Relaxed structures from a DFT study of C on N's site in a stack of monoclinic HfO2(010) between TiN(001) electrodes with 3.7 more O per nm²

They can include metastable forms and reference structures, such as a clean host or a free molecule. Learned potentials proposed many of the starting structures, and made any amorphous part.

A periodic cell (CHf56N59O120Ti60), relaxed in r2SCAN:
296
Lattice="10.59 0 0 3.6134 10.0883 0 -0.6001 1.0899 30.2853" pbc="T T T"
N 8.747 0.356 0.043
N 4.667 1.215 0.1
N 11.133 2.065 0.095
N 7.014 2.894 0.1
N 2.924 3.76 0.063
N 9.386 4.546 0.117
N 11.788 6.22 0.078
N 7.652 7.096 0.09
N 3.515 7.975 0.068
N 10.008 8.755 0.135
N 5.903 9.665 0.087
N 5.296 5.441 0.157
N 6.716 0.793 2.117
N 2.6 1.644 2.11
N 9.079 2.471 2.113
N 4.964 3.315 2.116
N 11.452 4.154 2.115
N 7.335 4.997 2.143
N 3.231 5.852 2.119
N 9.704 6.659 2.115
N 5.593 7.543 2.106
N 12.064 8.349 2.109
N 7.961 9.202 2.139
N 3.841 10.051 2.103
Ti 8.77 0.361 2.159
Ti 4.662 1.198 2.181
Ti 11.133 2.062 2.16
Ti 7.022 2.908 2.187
Ti 2.908 3.747 2.169
Ti 9.393 4.562 2.176
Ti 5.289 5.434 2.194
Ti 11.765 6.24 2.183
Ti 7.646 7.101 2.191
Ti 3.531 7.966 2.176
Ti 10.008 8.766 2.189
Ti 5.901 9.642 2.171
Ti 9.087 2.468 4.247
Ti 4.966 3.316 4.242
Ti 5.593 7.534 4.233
Ti 12.063 8.365 4.241
N 8.769 0.373 4.268
Ti 6.719 0.79 4.269
N 4.657 1.216 4.267
Ti 2.596 1.644 4.259
N 11.135 2.058 4.267
N 7.026 2.893 4.276
N 2.912 3.744 4.261
Ti 11.451 4.152 4.287
N 9.393 4.569 4.273
Ti 7.336 4.985 4.296
N 5.282 5.422 4.274
Ti 3.227 5.848 4.271
N 11.758 6.26 4.269
Ti 9.698 6.667 4.258
N 7.646 7.096 4.265
N 3.534 7.95 4.262
N 10.014 8.776 4.276
Ti 7.962 9.205 4.29
N 5.902 9.627 4.26
Ti 3.842 10.055 4.283
Ti 7.638 7.087 6.34
Ti 3.534 7.957 6.35
Ti 8.771 0.367 6.378
N 6.715 0.789 6.424
Ti 4.652 1.233 6.353
N 2.597 1.637 6.416
Ti 0.545 2.065 6.372
N 9.087 2.463 6.424
Ti 7.026 2.877 6.361
N 4.968 3.319 6.394
Ti 2.92 3.754 6.353
N 11.457 4.171 6.421
Ti 9.394 4.552 6.378
N 7.332 4.976 6.426
Ti 5.28 5.418 6.352
N 3.22 5.86 6.417
Ti 11.752 6.284 6.351
N 9.697 6.673 6.413
N 5.593 7.522 6.388
N 12.064 8.364 6.411
Ti 10.021 8.777 6.363
N 7.963 9.206 6.418
Ti 5.906 9.611 6.351
N 3.848 10.048 6.42
N 8.768 0.344 8.436
N 4.648 1.219 8.434
N 2.933 3.751 8.395
N 5.258 5.433 8.44
N 7.629 7.085 8.379
N 3.54 7.97 8.412
N 5.913 9.624 8.435
N 0.573 2.066 8.489
N 7.024 2.852 8.452
C 9.413 4.545 8.509
N 11.733 6.306 8.46
N 10.006 8.782 8.466
Ti 7.981 9.256 8.546
Ti 6.753 0.848 8.578
Ti 2.567 1.6 8.555
Ti 4.861 3.332 8.646
Ti 11.494 4.241 8.583
Ti 7.322 4.886 8.584
Ti 3.255 5.95 8.568
Ti 9.636 6.612 8.578
Ti 5.707 7.493 8.643
Ti 3.826 9.966 8.57
Ti 9.178 2.486 8.685
Ti 11.965 8.353 8.723
O 2.369 1.5 10.548
O 4.793 3.257 10.451
O 1.274 4.253 10.538
O 7.266 4.512 10.512
O 3.215 6.385 10.467
O 9.237 6.675 10.477
O 5.812 7.584 10.454
O 8.174 9.347 10.514
O 6.996 0.926 10.572
O 9.421 2.24 10.602
O 11.714 8.558 10.613
O 3.608 9.834 10.551
Hf 0.762 2.486 11.429
Hf 6.395 2.738 11.438
Hf 4.212 8.033 11.476
Hf 9.776 8.372 11.456
Hf 12.423 10.469 11.638
Hf 7.107 10.483 11.886
Hf 2.552 5.256 11.999
Hf 8.071 5.634 11.968
O 5.061 1.506 12.553
O 10.27 1.432 12.797
O 4.124 6.534 12.806
O 5.642 9.168 12.778
O 9.545 6.823 12.854
O 10.979 9.275 12.944
O 7.664 1.712 13.005
O 1.126 3.932 13.001
O 6.512 4.095 12.987
O 9.082 4.292 13.03
O 2.97 9.044 12.969
O 2.305 1.587 13.138
O 3.748 4.087 13.1
O 8.332 9.158 13.056
O 12.152 6.511 13.189
O 6.845 6.605 13.187
Hf 5.233 5.388 14.016
Hf 10.545 5.445 14.028
Hf 4.406 10.408 14.034
Hf 9.719 10.524 14.027
Hf 12.324 8.21 14.449
Hf 2.561 3.15 14.511
Hf 7.909 3.227 14.452
Hf 7.057 8.189 14.462
O 0.923 2.016 15.248
O 6.228 2.118 15.16
O 5.382 7.114 15.192
O 10.707 7.119 15.244
O 9.336 4.536 15.543
O 3.171 9.553 15.509
O 5.85 9.576 15.519
O 8.499 9.599 15.531
O 11.128 9.614 15.544
O 1.374 4.541 15.57
O 4.038 4.53 15.569
O 6.69 4.561 15.581
O 3.587 2.039 15.857
O 8.842 2.065 15.855
O 2.72 7.101 15.859
O 8.021 7.12 15.87
Hf 10.536 3.137 16.612
Hf 5.257 3.156 16.619
Hf 4.402 8.17 16.602
Hf 9.707 8.207 16.611
Hf 2.645 5.417 17.049
Hf 7.11 10.453 17.038
Hf 12.391 10.468 17.047
Hf 7.948 5.423 17.06
O 5.193 1.438 17.749
O 10.463 1.44 17.765
O 4.343 6.483 17.759
O 9.637 6.494 17.762
O 1.212 4.028 18.091
O 6.51 4.033 18.102
O 3.016 9.068 18.148
O 5.669 9.074 18.066
O 10.966 9.085 18.083
O 3.861 4.021 18.163
O 9.151 4.03 18.166
O 8.315 9.071 18.157
O 2.545 1.439 18.486
O 7.835 1.45 18.495
O 6.994 6.488 18.496
O 12.292 6.484 18.498
Hf 5.287 5.413 19.204
Hf 10.583 5.417 19.199
Hf 4.449 10.454 19.188
Hf 9.745 10.466 19.202
Hf 2.586 3.149 19.629
Hf 7.883 3.161 19.643
Hf 7.044 8.202 19.627
Hf 12.339 8.198 19.632
O 0.883 2.076 20.336
O 6.174 2.088 20.345
O 5.338 7.127 20.335
O 10.63 7.13 20.334
O 4.017 4.543 20.674
O 9.316 4.546 20.683
O 3.181 9.585 20.665
O 5.822 9.581 20.731
O 8.471 9.594 20.668
O 11.12 9.587 20.742
O 1.366 4.53 20.75
O 6.663 4.541 20.765
O 3.525 2.088 21.083
O 8.846 2.087 21.067
O 2.694 7.121 21.071
O 7.989 7.132 21.072
Hf 10.532 3.147 21.784
Hf 5.222 3.162 21.792
Hf 4.384 8.192 21.772
Hf 9.686 8.198 21.782
Hf 2.626 5.407 22.221
Hf 7.931 5.444 22.229
Hf 7.075 10.459 22.213
Hf 12.386 10.478 22.218
O -0.122 1.461 22.976
O 5.133 1.486 22.971
O 4.313 6.494 22.961
O 9.614 6.513 22.971
O 1.204 4.001 23.29
O 3.833 4.014 23.3
O 6.484 4.037 23.311
O 9.162 4.061 23.323
O 2.996 9.078 23.287
O 5.641 9.053 23.254
O 8.293 9.084 23.262
O 10.958 9.073 23.265
O 7.798 1.509 23.585
O 1.628 6.495 23.591
O 6.952 6.501 23.639
O 2.494 1.407 23.677
Hf 9.769 10.467 24.32
Hf 5.277 5.423 24.369
Hf 10.598 5.404 24.381
Hf 4.422 10.389 24.378
Hf 2.614 3.093 24.807
Hf 7.926 3.206 24.798
Hf 7.098 8.225 24.817
Hf 12.373 8.172 24.803
O 5.484 7.009 25.642
O 10.767 7.106 25.641
O 6.406 1.947 25.685
O 8.581 9.527 25.73
O 1.052 1.815 25.826
O 3.998 4.459 25.772
O 3.246 9.324 25.798
O 11.202 9.688 25.836
O 1.353 4.342 25.892
O 9.364 4.568 25.863
O 5.814 9.515 25.855
O 9.037 2.09 26.038
O 2.781 6.794 25.987
O 8.207 7.078 26.026
O 6.692 4.45 26.051
O 3.653 2.022 26.286
Hf 9.778 8.36 26.83
Hf 5.223 3.137 26.942
Hf 4.258 7.983 26.858
Hf 10.502 3.146 27.194
Hf 7.959 1.046 27.41
Hf 2.542 5.251 27.386
Hf 8.13 5.58 27.361
Hf 5.93 10.878 27.398
O 9.898 1.261 28.237
O 11.188 5.055 28.214
O 6.337 2.015 28.276
O 1.723 2.607 28.254
O 8.713 3.755 28.268
O 4.154 4.281 28.311
O 5.03 9.101 28.333
O 11.088 9.354 28.295
O 6.523 6.025 28.37
O 3.07 6.966 28.365
O 9.115 7.238 28.362
O 7.529 10.34 28.375
Ti 10.945 5.264 30.116
Ti 3.155 11.122 30.149
Ti 6.626 6.107 30.183
Ti 11.411 9.374 30.245
Ti 7.466 10.276 30.182
Ti 6.141 1.927 30.271
Ti 1.964 2.677 30.253
Ti 8.504 3.633 30.252
Ti 4.347 4.36 30.278
Ti 2.688 6.995 30.258
Ti 9.065 7.672 30.262
Ti 5.027 8.707 30.252
